Relaxed structures from a DFT study of gaseous SiH3(NC4H8); name: (pyrrolidino)silane

They can include metastable forms and fragments. An ion may have rearranged or come apart. Learned potentials proposed many of the starting structures.

The neutral form of SiH3(NC4H8) (4 C, 11 H, 1 N and 1 Si atoms, singlet), relaxed in ωB97X-D3(BJ):
17
pbc="F F F"
Si -0.061 1.18 -2.042
H -0.099 0.282 -3.238
H -1.287 2.021 -2.079
H 1.162 2.017 -2.154
C 0.82 -0.532 1.481
C -0.728 -0.523 1.531
C -1.165 -0.292 0.072
N -0.016 0.369 -0.533
C 1.166 -0.296 -0.001
H 1.229 0.279 2.1
H 1.249 -1.476 1.851
H -1.087 0.299 2.168
H -1.145 -1.458 1.935
H -2.067 0.333 -0.017
H -1.379 -1.263 -0.42
H 1.347 -1.266 -0.509
H 2.062 0.327 -0.143

The cation of SiH3(NC4H8) (4 C, 11 H, 1 N and 1 Si atoms, charge +1, doublet), relaxed in ωB97X-D3(BJ):
17
pbc="F F F"
Si -0.808 1.269 -1.953
H -0.726 2.66 -1.462
H -2.187 0.79 -2.156
H 0.135 0.957 -3.041
C -0.081 -0.556 1.677
C 1.132 -1.058 0.884
C 1.174 -0.103 -0.311
N -0.207 0.291 -0.53
C -1.052 -0.132 0.574
H 0.185 0.315 2.297
H -0.516 -1.319 2.336
H 0.973 -2.09 0.531
H 2.067 -1.039 1.459
H 1.605 -0.496 -1.246
H 1.73 0.831 -0.079
H -1.652 -0.985 0.193
H -1.773 0.665 0.826

The neutral form of SiH2(NC4H8) (4 C, 10 H, 1 N and 1 Si atoms, doublet), relaxed in ωB97X-D3(BJ):
16
pbc="F F F"
Si 0.988 -1.337 -1.929
H -0.123 -1.761 -2.837
H 1.954 -0.455 -2.655
C 0.212 0.81 1.375
C -1.209 0.473 0.917
C -0.977 -0.719 -0.012
N 0.301 -0.409 -0.661
C 1.043 0.604 0.103
H 0.531 0.099 2.155
H 0.313 1.826 1.786
H -1.635 1.316 0.347
H -1.895 0.241 1.745
H -1.775 -0.847 -0.761
H -0.916 -1.655 0.576
H 2.071 0.275 0.328
H 1.117 1.541 -0.478

The cation of SiH2(NC4H8) (4 C, 10 H, 1 N and 1 Si atoms, charge +1, singlet), relaxed in ωB97X-D3(BJ):
16
pbc="F F F"
Si 0.442 -0.424 -2.392
H 1.674 0.113 -2.982
H -0.536 -1.207 -3.158
C 0.503 0.324 1.49
C -0.998 0.147 1.253
C -1.048 -0.639 -0.055
N 0.147 -0.139 -0.814
C 1.03 0.66 0.098
H 0.953 -0.613 1.855
H 0.739 1.117 2.214
H -1.49 1.125 1.132
H -1.508 -0.389 2.065
H -1.966 -0.481 -0.638
H -0.92 -1.717 0.124
H 2.085 0.395 -0.061
H 0.891 1.727 -0.131

The anion of SiH2(NC4H8) (4 C, 10 H, 1 N and 1 Si atoms, charge -1, singlet), relaxed in ωB97X-D3(BJ):
16
pbc="F F F"
Si -1.357 2.275 -0.099
H -2.295 1.71 1.017
H -2.323 1.911 -1.244
C 0.404 -1.445 -0.459
C 1.543 -0.614 0.184
C 0.84 0.685 0.627
N -0.273 0.82 -0.288
C -0.826 -0.514 -0.363
H 0.635 -1.675 -1.512
H 0.239 -2.407 0.057
H 2.324 -0.387 -0.561
H 2.031 -1.137 1.025
H 1.49 1.574 0.592
H 0.498 0.571 1.686
H -1.414 -0.761 0.555
H -1.515 -0.605 -1.218
